Relaxed surfaces of CoIr2Al3 (P4/mmm)

Miller indices refer to the conventional cell with roughly a = 2.9 Å, c = 8.8 Å. A slab's termination, or an adsorbate's site, needn't be the most stable one. Unless it was free, the lattice is the bulk crystal's, which may come from another functional.

A (103) slab (60 Al, 20 Co and 40 Ir atoms), relaxed in r2SCAN:
120
Lattice="2.9538 0 0 0 49.9008 0 0 0 22.808" pbc="T T F"
Al 1.477 4.022 7.107
Al 1.477 16.498 7.114
Al 1.477 24.791 7.144
Al 1.477 28.972 7.107
Al 1.477 41.448 7.114
Al 1.477 49.741 7.144
Co 0 10.239 7.216
Al 1.477 12.314 7.151
Co 0 22.719 7.23
Co 0 35.19 7.216
Al 1.477 37.264 7.151
Co 0 47.67 7.23
Ir 0 1.925 7.29
Al 1.477 8.183 7.253
Ir 0 14.4 7.292
Al 1.477 20.661 7.258
Ir 0 26.875 7.29
Al 1.477 33.133 7.253
Ir 0 39.351 7.292
Al 1.477 45.612 7.258
Ir 0 6.122 7.358
Ir 0 18.601 7.364
Ir 0 31.072 7.358
Ir 0 43.551 7.364
Al 1.477 10.147 9.204
Al 1.477 22.622 9.212
Al 1.477 35.098 9.204
Al 1.477 47.573 9.212
Al 1.477 1.923 9.303
Co 0 8.171 9.337
Ir 0 12.25 9.325
Al 1.477 14.397 9.307
Co 0 20.647 9.346
Ir 0 24.727 9.325
Al 1.477 26.873 9.303
Co 0 33.121 9.337
Ir 0 37.201 9.325
Al 1.477 39.347 9.307
Co 0 45.597 9.346
Ir 0 49.678 9.325
Ir 0 4.039 9.391
Al 1.477 6.153 9.381
Ir 0 16.514 9.397
Al 1.477 18.627 9.388
Ir 0 28.989 9.391
Al 1.477 31.103 9.381
Ir 0 41.464 9.397
Al 1.477 43.577 9.388
Al 1.477 8.065 11.324
Al 1.477 20.539 11.331
Al 1.477 33.016 11.324
Al 1.477 45.489 11.331
Ir 0 1.95 11.44
Co 0 6.068 11.4
Ir 0 10.182 11.365
Al 1.477 12.305 11.404
Ir 0 14.428 11.443
Co 0 18.542 11.408
Ir 0 22.66 11.368
Al 1.477 24.78 11.404
Ir 0 26.901 11.44
Co 0 31.019 11.4
Ir 0 35.133 11.365
Al 1.477 37.255 11.404
Ir 0 39.378 11.443
Co 0 43.492 11.408
Ir 0 47.61 11.368
Al 1.477 49.731 11.404
Al 1.477 4.072 11.477
Al 1.477 16.545 11.484
Al 1.477 29.022 11.477
Al 1.477 41.495 11.484
Al 1.477 5.983 13.42
Ir 0 8.096 13.411
Al 1.477 18.457 13.427
Ir 0 20.572 13.417
Al 1.477 30.934 13.42
Ir 0 33.046 13.411
Al 1.477 43.407 13.427
Ir 0 45.522 13.417
Co 0 3.963 13.462
Al 1.477 10.214 13.501
Ir 0 12.36 13.483
Co 0 16.44 13.471
Al 1.477 22.688 13.505
Ir 0 24.833 13.483
Co 0 28.914 13.462
Al 1.477 35.164 13.501
Ir 0 37.31 13.483
Co 0 41.39 13.471
Al 1.477 47.638 13.505
Ir 0 49.784 13.483
Al 1.477 1.988 13.596
Al 1.477 14.463 13.604
Al 1.477 26.938 13.596
Al 1.477 39.413 13.604
Ir 0 6.01 15.444
Ir 0 30.96 15.444
Al 1.477 3.949 15.55
Ir 0 10.21 15.516
Ir 0 18.488 15.45
Ir 0 22.685 15.518
Al 1.477 28.899 15.55
Ir 0 35.16 15.516
Ir 0 43.439 15.45
Ir 0 47.636 15.518
Co 0 1.891 15.578
Co 0 14.371 15.592
Al 1.477 16.427 15.555
Co 0 26.841 15.578
Co 0 39.321 15.592
Al 1.477 41.378 15.555
Al 1.477 8.112 15.694
Al 1.477 12.296 15.657
Al 1.477 20.588 15.701
Al 1.477 24.77 15.664
Al 1.477 33.063 15.694
Al 1.477 37.247 15.657
Al 1.477 45.539 15.701
Al 1.477 49.72 15.664

A (110) slab (60 Al, 20 Co and 40 Ir atoms), relaxed in r2SCAN:
120
Lattice="4.1773 0 0 0 35.1244 0 0 0 22.6745" pbc="T T F"
Al 2.089 4.391 7.023
Al 2.089 13.172 7.026
Al 2.089 21.953 7.023
Al 2.089 30.734 7.026
Al 2.089 1.414 7.106
Al 2.089 7.367 7.106
Al 2.089 10.194 7.105
Al 2.089 16.149 7.105
Al 2.089 18.976 7.106
Al 2.089 24.929 7.106
Al 2.089 27.756 7.105
Al 2.089 33.711 7.105
Co 0 0 7.229
Ir 0 2.872 7.23
Ir 0 5.91 7.23
Co 0 8.781 7.229
Ir 0 11.651 7.23
Ir 0 14.693 7.23
Co 0 17.562 7.229
Ir 0 20.434 7.23
Ir 0 23.472 7.23
Co 0 26.343 7.229
Ir 0 29.213 7.23
Ir 0 32.255 7.23
Al 0 1.362 9.236
Al 0 4.391 9.217
Al 0 7.419 9.236
Al 0 10.143 9.236
Al 0 13.172 9.216
Al 0 16.2 9.236
Al 0 18.925 9.236
Al 0 21.953 9.217
Al 0 24.981 9.236
Al 0 27.705 9.236
Al 0 30.734 9.216
Al 0 33.762 9.236
Co 2.089 -0.001 9.264
Ir 2.089 2.878 9.289
Ir 2.089 5.903 9.289
Co 2.089 8.782 9.264
Ir 2.089 11.66 9.29
Ir 2.089 14.683 9.29
Co 2.089 17.561 9.264
Ir 2.089 20.44 9.289
Ir 2.089 23.466 9.289
Co 2.089 26.345 9.264
Ir 2.089 29.222 9.29
Ir 2.089 32.246 9.29
Co 0 0 11.337
Al 2.089 1.345 11.337
Ir 0 2.877 11.337
Al 2.089 4.391 11.337
Ir 0 5.904 11.337
Al 2.089 7.436 11.337
Co 0 8.781 11.337
Al 2.089 10.126 11.337
Ir 0 11.659 11.337
Al 2.089 13.172 11.337
Ir 0 14.685 11.337
Al 2.089 16.217 11.337
Co 0 17.562 11.337
Al 2.089 18.907 11.337
Ir 0 20.439 11.337
Al 2.089 21.953 11.337
Ir 0 23.467 11.337
Al 2.089 24.998 11.337
Co 0 26.343 11.337
Al 2.089 27.688 11.337
Ir 0 29.221 11.337
Al 2.089 30.734 11.337
Ir 0 32.247 11.337
Al 2.089 33.779 11.337
Co 2.089 -0.001 13.411
Al 0 1.362 13.438
Ir 2.089 2.878 13.385
Ir 2.089 5.903 13.385
Al 0 7.419 13.438
Co 2.089 8.782 13.411
Al 0 10.143 13.438
Ir 2.089 11.66 13.385
Ir 2.089 14.683 13.385
Al 0 16.2 13.438
Co 2.089 17.561 13.411
Al 0 18.925 13.438
Ir 2.089 20.44 13.385
Ir 2.089 23.466 13.385
Al 0 24.981 13.438
Co 2.089 26.345 13.411
Al 0 27.705 13.438
Ir 2.089 29.222 13.385
Ir 2.089 32.246 13.385
Al 0 33.762 13.438
Al 0 4.391 13.458
Al 0 13.172 13.459
Al 0 21.953 13.458
Al 0 30.734 13.459
Co 0 0 15.445
Ir 0 2.872 15.445
Ir 0 5.91 15.445
Co 0 8.781 15.445
Ir 0 11.651 15.444
Ir 0 14.693 15.444
Co 0 17.562 15.445
Ir 0 20.434 15.445
Ir 0 23.472 15.445
Co 0 26.343 15.445
Ir 0 29.213 15.444
Ir 0 32.255 15.444
Al 2.089 1.414 15.568
Al 2.089 7.367 15.568
Al 2.089 10.194 15.569
Al 2.089 13.172 15.648
Al 2.089 16.149 15.569
Al 2.089 18.976 15.568
Al 2.089 24.929 15.568
Al 2.089 27.756 15.569
Al 2.089 30.734 15.648
Al 2.089 33.711 15.569
Al 2.089 4.391 15.652
Al 2.089 21.953 15.652

A (102) slab (60 Al, 20 Co and 40 Ir atoms), relaxed in r2SCAN:
120
Lattice="2.9538 0 0 0 42.3333 0 0 0 26.5739" pbc="T T F"
Co 0 10.569 7.3
Co 0 0.145 7.439
Al 1.477 18.93 7.588
Al 1.477 8.541 7.67
Al 1.477 29.672 7.651
Al 1.477 40.445 7.742
Ir 0 17 7.986
Ir 0 27.733 7.997
Al 1.477 25.629 8.115
Ir 0 6.543 8.194
Al 1.477 14.9 8.171
Ir 0 38.433 8.205
Al 1.477 36.331 8.324
Al 1.477 4.442 8.387
Ir 0 12.878 8.722
Ir 0 23.619 8.673
Ir 0 2.408 8.903
Al 1.477 21.551 8.885
Ir 0 34.31 8.857
Al 1.477 32.247 9.028
Al 1.477 10.832 9.209
Al 1.477 0.359 9.356
Co 0 19.559 9.427
Co 0 30.245 9.514
Co 0 8.902 9.735
Co 0 40.751 9.812
Al 1.477 17.512 9.96
Al 1.477 28.185 9.987
Al 1.477 6.953 10.173
Al 1.477 38.792 10.194
Ir 0 15.427 10.386
Ir 0 26.102 10.361
Ir 0 4.896 10.613
Al 1.477 23.988 10.642
Ir 0 36.73 10.584
Al 1.477 13.35 10.711
Al 1.477 34.626 10.841
Al 1.477 2.825 10.912
Ir 0 21.867 11.058
Ir 0 32.512 11.217
Ir 0 11.275 11.269
Ir 0 0.753 11.427
Al 1.477 19.801 11.432
Al 1.477 30.437 11.518
Al 1.477 9.203 11.681
Al 1.477 41.003 11.762
Co 0 17.856 11.93
Co 0 28.48 11.965
Co 0 7.277 12.177
Co 0 39.066 12.2
Al 1.477 15.905 12.421
Al 1.477 26.507 12.397
Al 1.477 37.11 12.622
Al 1.477 5.34 12.658
Ir 0 24.405 12.729
Ir 0 13.823 12.822
Ir 0 35.009 12.95
Ir 0 3.264 13.045
Al 1.477 22.314 13.096
Al 1.477 11.753 13.286
Al 1.477 32.92 13.286
Al 1.477 1.193 13.475
Ir 0 20.243 13.526
Ir 0 30.83 13.623
Ir 0 9.683 13.749
Ir 0 41.434 13.843
Al 1.477 18.167 13.914
Al 1.477 28.73 13.95
Al 1.477 7.601 14.15
Al 1.477 39.333 14.175
Co 0 16.229 14.394
Co 0 26.774 14.372
Co 0 5.65 14.642
Co 0 37.36 14.607
Al 1.477 24.836 14.81
Al 1.477 14.304 14.89
Al 1.477 3.705 15.139
Ir 0 22.753 15.144
Al 1.477 35.403 15.054
Ir 0 12.231 15.302
Ir 0 33.328 15.355
Ir 0 1.639 15.514
Al 1.477 20.681 15.659
Al 1.477 31.213 15.731
Al 1.477 10.156 15.86
Al 1.477 41.852 15.93
Ir 0 18.61 15.959
Ir 0 29.11 15.988
Ir 0 8.079 16.185
Ir 0 39.738 16.211
Al 1.477 16.553 16.398
Al 1.477 27.048 16.378
Al 1.477 5.994 16.611
Al 1.477 37.655 16.585
Co 0 14.604 16.836
Co 0 25.088 16.759
Co 0 3.947 17.145
Co 0 35.594 17.058
Al 1.477 23.147 17.215
Al 1.477 12.673 17.362
Al 1.477 33.593 17.544
Al 1.477 1.956 17.686
Ir 0 21.099 17.668
Ir 0 31.53 17.715
Ir 0 10.628 17.849
Ir 0 42.221 17.899
Al 1.477 19.064 18.184
Al 1.477 29.508 18.248
Al 1.477 8.606 18.401
Ir 0 16.964 18.378
Ir 0 27.407 18.367
Al 1.477 40.211 18.456
Ir 0 6.507 18.586
Ir 0 38.106 18.574
Al 1.477 25.394 18.83
Al 1.477 14.965 18.901
Al 1.477 36.168 18.921
Al 1.477 4.576 18.984
Co 0 23.361 19.133
Co 0 12.938 19.271

A (221) slab (60 Al, 20 Co and 40 Ir atoms), relaxed in r2SCAN:
120
Lattice="4.1773 0 0 0 35.372 0 0 0 26.4062" pbc="T T F"
Ir 0 32.727 7.429
Al 2.089 34.071 7.428
Co 0 0.098 7.69
Al 2.089 1.493 7.729
Ir 0 2.908 8.024
Al 2.089 4.411 7.972
Ir 0 5.876 8.361
Al 2.089 7.32 8.385
Co 0 8.7 8.66
Al 2.089 10.107 8.677
Al 2.089 13.055 8.903
Ir 0 11.531 8.958
Al 0 30.801 9.081
Ir 0 14.54 9.27
Al 2.089 15.997 9.294
Ir 2.089 32.311 9.311
Co 0 17.391 9.566
Al 2.089 18.808 9.596
Al 0 33.855 9.553
Co 2.089 35.225 9.72
Al 0 1.181 9.852
Ir 0 20.251 9.875
Al 2.089 21.787 9.854
Ir 2.089 2.662 10.078
Al 0 4.155 10.178
Ir 0 23.292 10.226
Al 2.089 24.772 10.311
Ir 2.089 5.639 10.411
Al 0 7.134 10.522
Co 0 26.182 10.605
Co 2.089 8.478 10.687
Al 2.089 27.605 10.66
Al 0 9.824 10.801
Ir 0 29.039 10.934
Ir 2.089 11.313 11.009
Al 2.089 30.479 11.026
Al 0 12.82 11.091
Ir 2.089 14.308 11.318
Al 0 15.817 11.42
Ir 0 32.039 11.361
Al 2.089 33.544 11.537
Co 2.089 17.165 11.589
Al 0 18.522 11.703
Co 0 34.92 11.758
Al 2.089 0.878 11.928
Ir 2.089 20.02 11.923
Al 0 21.534 12.015
Ir 0 2.398 12.115
Al 2.089 3.898 12.282
Ir 2.089 23.029 12.265
Al 0 24.549 12.399
Ir 0 5.395 12.451
Al 2.089 6.91 12.613
Co 2.089 25.91 12.623
Co 0 8.241 12.755
Al 0 27.258 12.79
Al 2.089 9.573 12.892
Ir 0 11.088 13.049
Ir 2.089 28.774 13.028
Al 2.089 12.586 13.203
Al 0 30.272 13.203
Ir 0 14.084 13.356
Ir 2.089 31.77 13.378
Al 2.089 15.599 13.514
Al 0 33.286 13.616
Co 0 16.932 13.651
Al 2.089 18.262 13.793
Co 2.089 34.633 13.784
Al 0 0.623 14.008
Ir 0 19.777 13.955
Ir 2.089 2.143 14.142
Al 2.089 21.275 14.124
Ir 0 22.774 14.291
Al 0 3.638 14.391
Ir 2.089 5.153 14.483
Al 2.089 24.294 14.479
Co 0 25.624 14.649
Al 0 6.651 14.703
Co 2.089 8.007 14.817
Al 2.089 27 14.869
Al 0 9.355 14.985
Ir 0 28.505 15.045
Ir 2.089 10.864 15.088
Al 0 12.352 15.314
Ir 2.089 13.859 15.396
Al 2.089 30.065 15.38
Ir 0 31.504 15.472
Al 0 15.348 15.605
Co 2.089 16.694 15.719
Al 2.089 32.939 15.746
Co 0 34.362 15.801
Al 0 18.038 15.884
Ir 2.089 19.533 15.995
Al 2.089 0.4 16.095
Ir 0 1.881 16.18
Al 0 21.017 16.228
Ir 2.089 22.51 16.329
Ir 0 4.922 16.531
Al 2.089 3.385 16.552
Al 0 23.991 16.555
Co 2.089 25.319 16.687
Al 2.089 6.364 16.81
Co 0 7.782 16.84
Al 0 26.689 16.853
Al 2.089 9.176 17.111
Ir 0 10.632 17.136
Ir 2.089 28.233 17.095
Al 0 29.743 17.325
Ir 0 13.641 17.447
Al 2.089 12.117 17.502
Al 2.089 15.065 17.729
Co 0 16.472 17.746
Al 2.089 17.852 18.021
Ir 0 19.296 18.046
Al 2.089 20.761 18.435
Ir 0 22.264 18.382
Al 2.089 23.679 18.678
Co 0 25.075 18.716
Al 2.089 26.473 18.978
Ir 0 27.817 18.977

A (221) slab (60 Al, 20 Co and 40 Ir atoms, net moment 0.5 μB), relaxed in r2SCAN:
120
Lattice="4.1773 0 0 0 35.372 0 0 0 24.6901" pbc="T T F"
Al 0 30.798 7.325
Ir 0 14.82 7.412
Al 2.089 16.116 7.528
Ir 2.089 32.322 7.51
Al 0 33.76 7.512
Co 0 17.523 7.739
Al 0 1.171 7.824
Al 2.089 18.925 7.787
Co 2.089 35.139 7.791
Al 0 4.113 8.041
Ir 2.089 2.593 8.1
Ir 0 20.344 8.085
Al 2.089 21.858 8.068
Ir 2.089 5.588 8.424
Al 0 7.04 8.462
Ir 0 23.338 8.46
Al 2.089 24.8 8.534
Co 2.089 8.436 8.741
Al 0 9.833 8.792
Co 0 26.194 8.82
Al 2.089 27.594 8.84
Ir 2.089 11.281 9.047
Al 0 12.824 9.01
Ir 0 29.005 9.128
Al 2.089 30.449 9.171
Ir 2.089 14.309 9.36
Ir 0 32.023 9.544
Al 0 15.872 9.583
Al 2.089 33.534 9.665
Co 2.089 17.248 9.761
Co 0 34.872 9.817
Al 2.089 0.865 9.935
Al 0 18.592 9.899
Ir 0 2.354 10.15
Ir 2.089 20.079 10.136
Al 2.089 3.863 10.239
Al 0 21.582 10.245
Ir 0 5.352 10.474
Ir 2.089 23.073 10.501
Al 2.089 6.86 10.584
Al 0 24.581 10.637
Co 0 8.21 10.764
Al 2.089 9.573 10.89
Co 2.089 25.937 10.851
Al 0 27.267 11.02
Ir 0 11.086 11.096
Al 2.089 12.574 11.206
Ir 2.089 28.773 11.221
Ir 0 14.072 11.414
Al 0 30.25 11.352
Ir 2.089 31.77 11.547
Al 2.089 15.585 11.579
Al 0 33.298 11.742
Co 0 16.957 11.795
Co 2.089 34.641 11.876
Al 0 0.602 12.016
Al 2.089 18.283 11.973
Ir 2.089 2.12 12.183
Ir 0 19.807 12.164
Al 0 3.62 12.345
Al 2.089 21.306 12.345
Ir 2.089 5.12 12.507
Ir 0 22.805 12.526
Al 0 6.637 12.674
Al 2.089 24.329 12.717
Co 2.089 7.971 12.814
Al 0 9.314 12.948
Co 0 25.654 12.895
Ir 2.089 10.842 13.143
Al 2.089 27.026 13.111
Al 0 12.362 13.338
Ir 0 28.539 13.276
Ir 2.089 13.839 13.469
Al 2.089 30.037 13.484
Ir 0 31.526 13.594
Al 0 15.344 13.67
Co 2.089 16.675 13.839
Al 2.089 33.038 13.8
Co 0 34.401 13.926
Al 2.089 0.38 14.106
Al 0 18.03 14.053
Ir 0 1.888 14.216
Ir 2.089 19.539 14.189
Al 0 21.03 14.446
Al 2.089 3.376 14.451
Ir 0 4.886 14.54
Ir 2.089 22.533 14.554
Al 2.089 6.374 14.755
Al 0 24.02 14.791
Co 0 7.74 14.873
Co 2.089 25.364 14.929
Al 2.089 9.077 15.025
Ir 0 10.589 15.146
Al 0 26.739 15.107
Ir 2.089 28.303 15.33
Al 2.089 12.162 15.519
Ir 0 13.607 15.562
Ir 2.089 31.33 15.643
Al 0 29.787 15.68
Al 2.089 15.018 15.85
Co 0 16.417 15.87
Al 0 32.779 15.898
Co 2.089 34.176 15.949
Al 0 0.2 16.228
Al 2.089 17.812 16.156
Ir 0 19.274 16.23
Ir 2.089 1.652 16.266
Al 0 3.127 16.649
Ir 2.089 4.647 16.59
Al 2.089 20.754 16.622
Ir 0 22.267 16.605
Al 0 6.069 16.867
Co 2.089 7.473 16.899
Al 2.089 23.687 16.903
Co 0 25.089 16.951
Al 0 8.852 17.178
Ir 2.089 10.29 17.18
Al 2.089 26.495 17.162
Ir 0 27.792 17.278
Al 0 11.814 17.365

A (102) slab (60 Al, 20 Co and 40 Ir atoms), relaxed in r2SCAN with the first 44 atoms held:
120
Lattice="2.9538 0 0 0 42.3333 0 0 0 26.098" pbc="T T F"
Al 1.477 2.819 10.836
Al 1.477 13.402 10.836
Al 1.477 23.985 10.836
Al 1.477 34.568 10.836
Ir 0 0.737 11.216
Ir 0 11.32 11.216
Ir 0 21.904 11.216
Ir 0 32.487 11.216
Al 1.477 9.224 11.586
Al 1.477 19.808 11.586
Al 1.477 30.391 11.586
Al 1.477 40.974 11.586
Co 0 7.286 12.062
Co 0 17.869 12.062
Co 0 28.452 12.062
Co 0 39.036 12.062
Al 1.477 5.347 12.537
Al 1.477 15.931 12.537
Al 1.477 26.514 12.537
Al 1.477 37.097 12.537
Ir 0 3.251 12.907
Ir 0 13.834 12.907
Ir 0 24.418 12.907
Ir 0 35.001 12.907
Al 1.477 1.17 13.287
Al 1.477 11.753 13.287
Al 1.477 22.336 13.287
Al 1.477 32.92 13.287
Ir 0 9.672 13.667
Ir 0 20.255 13.667
Ir 0 30.838 13.667
Ir 0 41.422 13.667
Al 1.477 7.575 14.036
Al 1.477 18.159 14.036
Al 1.477 28.742 14.036
Al 1.477 39.325 14.036
Co 0 5.637 14.512
Co 0 16.22 14.512
Co 0 26.804 14.512
Co 0 37.387 14.512
Al 1.477 3.699 14.988
Al 1.477 14.282 14.988
Al 1.477 24.865 14.988
Al 1.477 35.449 14.988
Co 0 0.073 7.262
Co 0 10.66 7.256
Co 0 21.24 7.262
Co 0 31.826 7.256
Al 1.477 8.614 7.599
Al 1.477 19.195 7.599
Al 1.477 29.781 7.599
Al 1.477 40.361 7.599
Ir 0 6.591 8.087
Ir 0 17.171 8.09
Ir 0 27.757 8.087
Ir 0 38.338 8.09
Al 1.477 4.469 8.281
Al 1.477 15.052 8.281
Al 1.477 25.635 8.281
Al 1.477 36.218 8.281
Ir 0 2.425 8.79
Ir 0 13.007 8.791
Ir 0 23.591 8.79
Ir 0 34.173 8.791
Al 1.477 0.35 9.158
Al 1.477 10.934 9.153
Al 1.477 21.517 9.158
Al 1.477 32.101 9.153
Co 0 8.96 9.648
Co 0 19.54 9.647
Co 0 30.126 9.648
Co 0 40.707 9.647
Al 1.477 6.982 10.062
Al 1.477 17.564 10.064
Al 1.477 28.149 10.062
Al 1.477 38.731 10.064
Ir 0 4.907 10.494
Ir 0 15.488 10.495
Ir 0 26.074 10.494
Ir 0 36.655 10.495
Ir 0 1.628 15.339
Ir 0 12.211 15.339
Ir 0 22.794 15.339
Ir 0 33.377 15.339
Al 1.477 10.107 15.76
Al 1.477 20.691 15.758
Al 1.477 31.274 15.76
Al 1.477 41.858 15.758
Ir 0 8.013 16.068
Ir 0 18.596 16.069
Ir 0 29.18 16.068
Ir 0 39.763 16.069
Al 1.477 5.952 16.489
Al 1.477 16.536 16.49
Al 1.477 27.119 16.489
Al 1.477 37.702 16.49
Co 0 3.92 16.991
Co 0 14.501 16.991
Co 0 25.086 16.991
Co 0 35.668 16.991
Al 1.477 1.948 17.513
Al 1.477 12.53 17.518
Al 1.477 23.115 17.513
Al 1.477 33.696 17.518
Ir 0 10.483 17.734
Ir 0 21.067 17.734
Ir 0 31.65 17.734
Ir 0 42.233 17.734
Al 1.477 8.507 18.336
Al 1.477 19.088 18.333
Al 1.477 29.673 18.336
Al 1.477 40.255 18.333
Ir 0 6.425 18.472
Ir 0 17.004 18.473
Ir 0 27.592 18.472
Ir 0 38.171 18.473
Al 1.477 4.499 18.852
Al 1.477 15.08 18.857
Al 1.477 25.666 18.852
Al 1.477 36.247 18.857

A (203) slab (48 Al, 16 Co and 32 Ir atoms), relaxed in r2SCAN:
96
Lattice="2.9538 0 0 0 39.3423 0 0 0 24.8684" pbc="T T F"
Al 1.477 3.152 7.195
Al 1.477 35.873 7.24
Al 1.477 16.328 7.376
Ir 0 1.282 7.794
Co 0 8.069 7.916
Ir 0 34.012 7.857
Ir 0 14.455 7.955
Co 0 27.606 7.989
Ir 0 20.973 8.056
Al 1.477 38.599 8.24
Al 1.477 12.387 8.338
Al 1.477 31.955 8.294
Al 1.477 6.119 8.475
Al 1.477 19.02 8.459
Al 1.477 25.63 8.581
Ir 0 4.097 9.037
Co 0 36.717 9.003
Ir 0 10.44 9.097
Ir 0 30.019 9.091
Co 0 17.118 9.159
Ir 0 23.711 9.27
Al 1.477 1.961 9.71
Al 1.477 8.465 9.821
Al 1.477 34.757 9.765
Al 1.477 15.153 9.879
Al 1.477 21.702 9.877
Al 1.477 28.061 9.873
Ir 0 39.243 10.337
Ir 0 32.749 10.424
Co 0 6.544 10.468
Ir 0 13.133 10.492
Ir 0 19.604 10.551
Co 0 26.195 10.577
Al 1.477 37.214 10.94
Al 1.477 11.089 11.031
Al 1.477 30.72 11.012
Al 1.477 4.661 11.107
Al 1.477 17.587 11.112
Al 1.477 24.31 11.217
Ir 0 2.622 11.706
Co 0 35.353 11.673
Ir 0 9.087 11.812
Co 0 15.708 11.803
Ir 0 28.749 11.848
Ir 0 22.296 11.929
Al 1.477 0.576 12.336
Al 1.477 7.054 12.393
Al 1.477 33.47 12.388
Al 1.477 13.803 12.473
Al 1.477 20.281 12.53
Al 1.477 26.729 12.478
Ir 0 37.903 12.936
Ir 0 31.45 13.018
Co 0 5.149 13.062
Ir 0 11.77 13.054
Ir 0 18.235 13.159
Co 0 24.847 13.193
Al 1.477 35.889 13.649
Al 1.477 3.27 13.754
Al 1.477 9.768 13.835
Al 1.477 16.196 13.759
Al 1.477 22.985 13.925
Al 1.477 29.479 13.854
Ir 0 1.252 14.314
Co 0 34.005 14.289
Ir 0 7.724 14.374
Co 0 14.313 14.397
Ir 0 27.45 14.442
Ir 0 20.956 14.528
Al 1.477 5.704 14.986
Al 1.477 12.392 15.045
Al 1.477 32.138 14.993
Al 1.477 38.497 14.988
Al 1.477 25.442 15.101
Al 1.477 18.896 15.155
Ir 0 36.488 15.596
Co 0 3.738 15.707
Ir 0 10.417 15.769
Ir 0 16.76 15.829
Ir 0 30.18 15.775
Co 0 23.481 15.863
Al 1.477 34.57 16.285
Al 1.477 1.837 16.407
Al 1.477 14.738 16.391
Al 1.477 8.47 16.527
Al 1.477 21.6 16.625
Al 1.477 28.243 16.571
Ir 0 39.226 16.809
Ir 0 6.401 16.911
Co 0 12.788 16.95
Co 0 32.594 16.877
Ir 0 26.186 17.009
Ir 0 19.575 17.071
Al 1.477 4.529 17.489
Al 1.477 24.325 17.626
Al 1.477 17.705 17.671

A (001) slab (24 Al, 8 Co and 16 Ir atoms, net moment 0.3 μB), relaxed in r2SCAN:
48
Lattice="4.1773 0 0 0 4.1773 0 0 0 49.4444" pbc="T T F"
Al 2.089 0 7.401
Ir 0 0 8.722
Ir 2.089 2.089 8.722
Al 0 2.089 10.094
Al 2.089 0 10.207
Co 0 0 11.571
Co 2.089 2.089 11.571
Al 2.089 0 12.899
Al 0 2.089 12.875
Ir 0 0 14.431
Ir 2.089 2.089 14.431
Al 2.089 0 15.94
Al 0 2.089 15.937
Ir 0 0 17.459
Ir 2.089 2.089 17.459
Al 2.089 0 18.988
Al 0 2.089 18.987
Co 0 0 20.333
Co 2.089 2.089 20.333
Al 2.089 0 21.675
Al 0 2.089 21.675
Ir 0 0 23.207
Ir 2.089 2.089 23.207
Al 2.089 0 24.722
Al 0 2.089 24.722
Ir 0 0 26.238
Ir 2.089 2.089 26.238
Al 2.089 0 27.769
Al 0 2.089 27.769
Co 0 0 29.112
Co 2.089 2.089 29.112
Al 2.089 0 30.457
Al 0 2.089 30.457
Ir 0 0 31.985
Ir 2.089 2.089 31.985
Al 2.089 0 33.507
Al 0 2.089 33.505
Ir 0 0 35.013
Ir 2.089 2.089 35.013
Al 0 2.089 36.546
Al 2.089 0 36.57
Co 0 0 37.873
Co 2.089 2.089 37.873
Al 0 2.089 39.238
Al 2.089 0 39.351
Ir 0 0 40.722
Ir 2.089 2.089 40.722
Al 0 2.089 42.044

A (203) slab (48 Al, 16 Co and 32 Ir atoms, net moment 0.1 μB), relaxed in r2SCAN:
96
Lattice="2.9538 0 0 0 39.3423 0 0 0 24.8684" pbc="T T F"
Co 0 7.992 7.417
Ir 0 14.314 7.399
Ir 0 34.185 7.377
Al 1.477 32.166 7.687
Al 1.477 12.311 7.801
Al 1.477 18.559 7.794
Al 1.477 25.527 7.856
Al 1.477 38.414 7.943
Al 1.477 6.015 7.964
Ir 0 23.656 8.429
Ir 0 30.237 8.444
Co 0 16.824 8.457
Co 0 36.649 8.524
Ir 0 10.376 8.563
Ir 0 4.098 8.682
Al 1.477 21.628 8.844
Al 1.477 28.213 8.906
Al 1.477 2.075 9.102
Al 1.477 15.025 9.243
Al 1.477 34.822 9.246
Al 1.477 8.411 9.311
Ir 0 19.592 9.551
Ir 0 0.023 9.744
Co 0 26.298 9.65
Ir 0 13.045 9.93
Ir 0 32.828 9.863
Co 0 6.559 10.012
Al 1.477 17.513 10.338
Al 1.477 24.318 10.359
Al 1.477 30.78 10.379
Al 1.477 37.266 10.432
Al 1.477 11.039 10.504
Al 1.477 4.659 10.63
Ir 0 22.261 10.964
Ir 0 28.76 11.027
Co 0 15.663 11.12
Co 0 35.39 11.142
Ir 0 2.628 11.24
Ir 0 9.079 11.305
Al 1.477 20.25 11.581
Al 1.477 26.745 11.609
Al 1.477 0.618 11.816
Al 1.477 33.486 11.815
Al 1.477 7.056 11.921
Al 1.477 13.789 11.865
Ir 0 18.259 12.313
Co 0 24.86 12.277
Ir 0 31.432 12.424
Ir 0 37.939 12.437
Co 0 5.171 12.597
Ir 0 11.768 12.557
Al 1.477 16.239 13.002
Al 1.477 22.973 12.953
Al 1.477 29.412 13.048
Al 1.477 35.887 13.043
Al 1.477 3.283 13.261
Al 1.477 9.778 13.292
Ir 0 20.949 13.568
Ir 0 27.404 13.628
Co 0 14.363 13.747
Co 0 33.982 13.716
Ir 0 1.268 13.837
Ir 0 7.77 13.912
Al 1.477 25.37 14.242
Al 1.477 18.988 14.366
Al 1.477 32.106 14.429
Al 1.477 5.709 14.514
Al 1.477 12.514 14.532
Al 1.477 38.59 14.48
Ir 0 16.98 14.938
Co 0 23.471 14.861
Ir 0 36.54 14.997
Ir 0 30.01 15.119
Co 0 3.728 15.22
Ir 0 10.437 15.321
Al 1.477 15.002 15.624
Al 1.477 21.617 15.561
Al 1.477 34.548 15.614
Al 1.477 27.959 15.769
Al 1.477 1.814 15.955
Al 1.477 8.401 16.034
Ir 0 25.938 16.187
Ir 0 19.651 16.308
Co 0 32.72 16.337
Ir 0 6.373 16.442
Co 0 13.202 16.413
Ir 0 39.13 16.418
Al 1.477 24.021 16.906
Al 1.477 30.957 16.924
Al 1.477 4.499 17.008
Al 1.477 11.469 17.081
Al 1.477 17.715 17.065
Al 1.477 37.202 17.174
Ir 0 15.71 17.469
Co 0 22.047 17.45
Ir 0 35.181 17.485
